Relaxed structures from a DFT study of AsH3 adsorbed on dried amorphous SiO2, with strained, exposed Si and 1.4 free OH per nm²

They can include metastable forms and reference structures, such as a clean host or a free molecule. Learned potentials proposed many of the starting structures, and made any amorphous part.

A slab (AsH11O58Si29), relaxed in r2SCAN+rVV10 with the first 34 atoms held:
99
Lattice="12.0481 0 0 -0.1842 12.0409 0 0 0 27" pbc="T T F"
H 6.495 8.504 5
H 1.397 2.37 5.221
H 5.891 4.253 5.189
H 11.44 11.547 5.236
O 0.269 11.591 5.618
O 0.771 2.226 5.933
O 8.161 3.645 6.092
H 10.633 4.226 6.212
Si 6.606 3.958 6.436
Si 6.571 8.685 6.449
Si 0.771 0.764 6.654
O 7.192 10.182 6.744
H 2.94 4.14 6.884
Si 9.444 3.98 7.027
O 5.941 2.668 7.147
O 7.549 7.546 7.092
O 5.076 8.57 7.086
O 2.237 0.405 7.21
O 6.488 5.182 7.481
O 9.145 0.083 7.704
O 11.695 0.874 7.784
O 9.067 5.368 7.81
O 3.884 10.753 7.875
O 9.703 2.679 7.951
Si 7.654 6.183 7.968
Si 7.948 10.878 8
Si 3.326 0.06 8.346
Si 10.2 1.178 8.301
Si 4.285 9.267 8.312
O 8.806 9.659 8.647
O 2.967 8.441 8.835
O 6.863 11.426 9.101
O 5.329 9.28 9.562
O 2.308 11.819 9.685
Si 2.994 4.282 8.363
O 3.073 5.875 8.533
Si 5.356 2.495 8.631
O 4.486 1.139 8.655
O 4.357 3.692 9.015
O 1.766 3.617 9.215
O 7.373 6.421 9.543
O 6.664 2.602 9.571
Si 2.87 7.038 9.607
O 10.411 1.044 9.879
Si 9.158 9.517 10.248
O 1.42 6.792 10.293
O 10.631 10.079 10.575
O 9.193 3.198 10.682
O 4.111 7.119 10.662
Si 7.105 11.611 10.689
Si 7.714 2.532 10.774
Si 1.372 3.289 10.768
O 9.024 7.995 10.772
O 11.82 3.088 10.875
O 8.076 0.957 10.976
Si 10.474 2.21 11
Si 7.734 7.032 10.991
Si 5.048 8.426 10.955
O 8.056 10.374 11.081
Si 2.04 0.277 11.165
O 2.111 1.914 11.249
O 6.466 7.909 11.527
O 0.327 11.877 11.467
O 1.762 4.6 11.685
O 5.829 11.806 11.675
Si 1.2 6.141 11.767
Si 11.356 10.686 11.899
O 4.292 9.365 12.021
O 7.018 3.104 12.088
O 8.049 5.913 12.11
O 11.722 6.108 12.329
O 2.829 11.624 12.268
O 10.37 1.471 12.416
O 0.266 9.5 12.471
O 1.944 7.252 12.72
Si 3.604 10.418 13.037
O 10.194 11.156 12.955
Si 6.274 0.036 13.3
Si 9.378 0.477 13.345
Si 1.197 8.549 13.395
O 7.699 11.678 13.473
Si 7.383 2.733 13.628
Si 8.191 5.728 13.728
O 6.176 1.582 13.888
Si 11.362 6.353 13.918
O 2.452 9.54 13.876
O 4.848 11.139 13.891
O 8.71 1.908 14.014
O 9.755 6.122 14.084
O 7.679 4.241 14.23
H 7.132 7.639 14.195
O 0.043 7.792 14.338
O 7.215 6.743 14.53
H 11.716 4.392 14.896
O 0.064 5.265 14.867
As 10.405 0.06 15.593
H 11.89 0.258 15.645
H 10.173 10.676 16.046
H 10.02 0.759 16.864

A slab (AsH11O58Si29), relaxed in r2SCAN+rVV10 with the first 34 atoms held:
99
Lattice="12.0481 0 0 -0.1842 12.0409 0 0 0 27" pbc="T T F"
H 6.495 8.504 5
H 1.397 2.37 5.221
H 5.891 4.253 5.189
H 11.44 11.547 5.236
O 0.269 11.591 5.618
O 0.771 2.226 5.933
O 8.161 3.645 6.092
H 10.633 4.226 6.212
Si 6.606 3.958 6.436
Si 6.571 8.685 6.449
Si 0.771 0.764 6.654
O 7.192 10.182 6.744
H 2.94 4.14 6.884
Si 9.444 3.98 7.027
O 5.941 2.668 7.147
O 7.549 7.546 7.092
O 5.076 8.57 7.086
O 2.237 0.405 7.21
O 6.488 5.182 7.481
O 9.145 0.083 7.704
O 11.695 0.874 7.784
O 9.067 5.368 7.81
O 3.884 10.753 7.875
O 9.703 2.679 7.951
Si 7.654 6.183 7.968
Si 7.948 10.878 8
Si 3.326 0.06 8.346
Si 10.2 1.178 8.301
Si 4.285 9.267 8.312
O 8.806 9.659 8.647
O 2.967 8.441 8.835
O 6.863 11.426 9.101
O 5.329 9.28 9.562
O 2.308 11.819 9.685
Si 2.993 4.281 8.363
O 3.071 5.875 8.534
Si 5.355 2.495 8.631
O 4.487 1.139 8.655
O 4.356 3.692 9.015
O 1.765 3.616 9.215
O 7.371 6.423 9.542
O 6.663 2.605 9.572
Si 2.869 7.038 9.608
O 10.412 1.044 9.879
Si 9.159 9.518 10.248
O 1.42 6.793 10.296
O 10.632 10.079 10.575
O 9.193 3.198 10.682
O 4.111 7.119 10.662
Si 7.105 11.612 10.689
Si 7.715 2.533 10.774
Si 1.372 3.289 10.769
O 9.024 7.995 10.771
O 11.82 3.088 10.877
O 8.076 0.958 10.973
Si 10.474 2.21 11.001
Si 7.735 7.032 10.99
Si 5.048 8.426 10.955
O 8.056 10.375 11.081
Si 2.04 0.277 11.166
O 2.111 1.914 11.25
O 6.466 7.907 11.529
O 0.328 11.876 11.469
O 1.763 4.6 11.685
O 5.83 11.807 11.675
Si 1.201 6.14 11.769
Si 11.357 10.685 11.901
O 4.294 9.364 12.023
O 7.02 3.104 12.09
O 8.051 5.911 12.107
O 11.723 6.106 12.334
O 2.83 11.624 12.267
O 10.369 1.47 12.416
O 0.267 9.499 12.471
O 1.945 7.251 12.723
Si 3.605 10.418 13.038
O 10.195 11.154 12.957
Si 6.276 0.037 13.301
Si 9.38 0.476 13.347
Si 1.197 8.548 13.396
O 7.7 11.678 13.472
Si 7.386 2.732 13.63
Si 8.191 5.729 13.726
O 6.179 1.582 13.89
Si 11.361 6.353 13.923
O 2.453 9.539 13.876
O 4.849 11.139 13.892
O 8.712 1.907 14.017
O 9.753 6.12 14.087
H 7.032 7.599 14.102
O 7.684 4.24 14.231
O 0.044 7.791 14.34
O 7.214 6.753 14.515
H 11.701 4.398 14.916
O 0.06 5.265 14.874
As 10.411 0.055 15.593
H 11.9 0.221 15.632
H 10.148 10.676 16.055
H 10.05 0.77 16.863

A slab (AsH11O58Si29), relaxed in r2SCAN+rVV10 with the first 34 atoms held:
99
Lattice="12.0481 0 0 -0.1842 12.0409 0 0 0 27" pbc="T T F"
H 6.495 8.504 5
H 1.397 2.37 5.221
H 5.891 4.253 5.189
H 11.44 11.547 5.236
O 0.269 11.591 5.618
O 0.771 2.226 5.933
O 8.161 3.645 6.092
H 10.633 4.226 6.212
Si 6.606 3.958 6.436
Si 6.571 8.685 6.449
Si 0.771 0.764 6.654
O 7.192 10.182 6.744
H 2.94 4.14 6.884
Si 9.444 3.98 7.027
O 5.941 2.668 7.147
O 7.549 7.546 7.092
O 5.076 8.57 7.086
O 2.237 0.405 7.21
O 6.488 5.182 7.481
O 9.145 0.083 7.704
O 11.695 0.874 7.784
O 9.067 5.368 7.81
O 3.884 10.753 7.875
O 9.703 2.679 7.951
Si 7.654 6.183 7.968
Si 7.948 10.878 8
Si 3.326 0.06 8.346
Si 10.2 1.178 8.301
Si 4.285 9.267 8.312
O 8.806 9.659 8.647
O 2.967 8.441 8.835
O 6.863 11.426 9.101
O 5.329 9.28 9.562
O 2.308 11.819 9.685
Si 2.982 4.293 8.355
O 3.072 5.885 8.522
Si 5.342 2.504 8.634
O 4.485 1.141 8.651
O 4.337 3.697 9.005
O 1.748 3.636 9.202
O 6.596 2.638 9.645
O 7.391 6.403 9.552
Si 2.862 7.04 9.603
O 10.461 1.073 9.87
O 1.402 6.797 10.267
Si 9.111 9.527 10.276
O 9.172 3.243 10.54
O 4.094 7.123 10.667
O 10.527 10.163 10.726
Si 7.069 11.623 10.682
Si 7.735 2.518 10.759
Si 1.372 3.321 10.761
O 9.013 7.996 10.784
O 8.115 0.938 10.869
Si 10.458 2.296 10.921
O 11.812 3.156 10.875
Si 7.738 7.007 11.012
Si 5.05 8.419 10.956
O 7.955 10.339 11.085
Si 2.03 0.293 11.162
O 2.094 1.933 11.23
O 6.455 7.87 11.527
O 0.313 11.912 11.496
O 5.79 11.924 11.643
O 1.779 4.63 11.668
Si 1.201 6.168 11.754
O 4.317 9.387 12.014
Si 11.335 10.76 12.01
O 8.074 5.899 12.145
O 7.222 2.981 12.192
O 10.218 1.597 12.338
O 11.739 6.115 12.346
O 2.824 11.635 12.255
O 0.219 9.558 12.569
O 1.939 7.312 12.672
Si 3.609 10.434 13.024
O 10.249 11.329 13.137
Si 9.325 0.523 13.221
Si 6.257 0.082 13.278
O 7.689 11.711 13.32
Si 1.201 8.577 13.418
Si 7.529 2.654 13.752
Si 8.263 5.689 13.762
Si 11.411 6.345 13.947
O 2.472 9.555 13.868
O 4.854 11.17 13.865
O 6.25 1.579 13.983
As 4.412 5.131 14.073
O 9.803 6.146 14.105
O 8.813 1.745 14.239
O 7.865 4.17 14.283
H 2.971 4.792 14.404
H 4.208 6.591 14.418
H 7.268 7.574 14.449
O 0.097 7.774 14.367
O 7.248 6.628 14.603
O 0.107 5.241 14.872
H 11.716 4.398 14.997
H 4.87 4.811 15.483

A slab (AsH11O58Si29), relaxed in r2SCAN+rVV10 with the first 34 atoms held:
99
Lattice="12.0481 0 0 -0.1842 12.0409 0 0 0 27" pbc="T T F"
H 6.495 8.504 5
H 1.397 2.37 5.221
H 5.891 4.253 5.189
H 11.44 11.547 5.236
O 0.269 11.591 5.618
O 0.771 2.226 5.933
O 8.161 3.645 6.092
H 10.633 4.226 6.212
Si 6.606 3.958 6.436
Si 6.571 8.685 6.449
Si 0.771 0.764 6.654
O 7.192 10.182 6.744
H 2.94 4.14 6.884
Si 9.444 3.98 7.027
O 5.941 2.668 7.147
O 7.549 7.546 7.092
O 5.076 8.57 7.086
O 2.237 0.405 7.21
O 6.488 5.182 7.481
O 9.145 0.083 7.704
O 11.695 0.874 7.784
O 9.067 5.368 7.81
O 3.884 10.753 7.875
O 9.703 2.679 7.951
Si 7.654 6.183 7.968
Si 7.948 10.878 8
Si 3.326 0.06 8.346
Si 10.2 1.178 8.301
Si 4.285 9.267 8.312
O 8.806 9.659 8.647
O 2.967 8.441 8.835
O 6.863 11.426 9.101
O 5.329 9.28 9.562
O 2.308 11.819 9.685
Si 2.983 4.295 8.356
O 3.077 5.887 8.521
Si 5.343 2.504 8.634
O 4.484 1.142 8.652
O 4.339 3.697 9.006
O 1.751 3.642 9.21
O 6.598 2.635 9.643
O 7.394 6.403 9.553
Si 2.867 7.04 9.604
O 10.462 1.075 9.869
O 1.412 6.79 10.275
Si 9.111 9.526 10.275
O 9.171 3.242 10.545
O 4.101 7.122 10.666
O 10.527 10.166 10.721
Si 7.069 11.621 10.683
Si 7.735 2.516 10.76
Si 1.373 3.324 10.768
O 9.016 7.996 10.784
O 8.115 0.936 10.872
Si 10.459 2.296 10.923
O 11.814 3.156 10.879
Si 7.741 7.006 11.013
Si 5.052 8.42 10.956
O 7.956 10.337 11.085
Si 2.028 0.291 11.16
O 2.094 1.932 11.234
O 6.459 7.872 11.524
O 0.309 11.917 11.493
O 5.789 11.92 11.643
O 1.785 4.625 11.686
Si 1.207 6.166 11.764
O 4.315 9.386 12.014
Si 11.335 10.76 12.005
O 8.074 5.897 12.146
O 7.211 2.979 12.188
O 10.22 1.59 12.336
O 11.737 6.115 12.336
O 2.823 11.633 12.251
O 0.226 9.564 12.558
O 1.938 7.311 12.685
Si 3.605 10.432 13.025
O 10.247 11.324 13.134
Si 9.323 0.52 13.219
Si 6.255 0.078 13.277
O 7.688 11.706 13.322
Si 1.193 8.579 13.419
Si 7.527 2.651 13.75
Si 8.265 5.687 13.766
Si 11.417 6.343 13.941
O 2.465 9.56 13.87
O 4.849 11.171 13.865
O 6.248 1.576 13.98
O 9.809 6.133 14.105
O 8.811 1.744 14.233
H 2.497 1.895 14.257
O 7.841 4.17 14.277
H 0.817 0.494 14.417
O 0.072 7.792 14.359
H 7.319 7.578 14.5
O 7.248 6.627 14.6
As 1.079 1.94 14.782
H -0.034 4.332 14.771
O 0.16 5.273 14.857
H 1.511 1.578 16.186
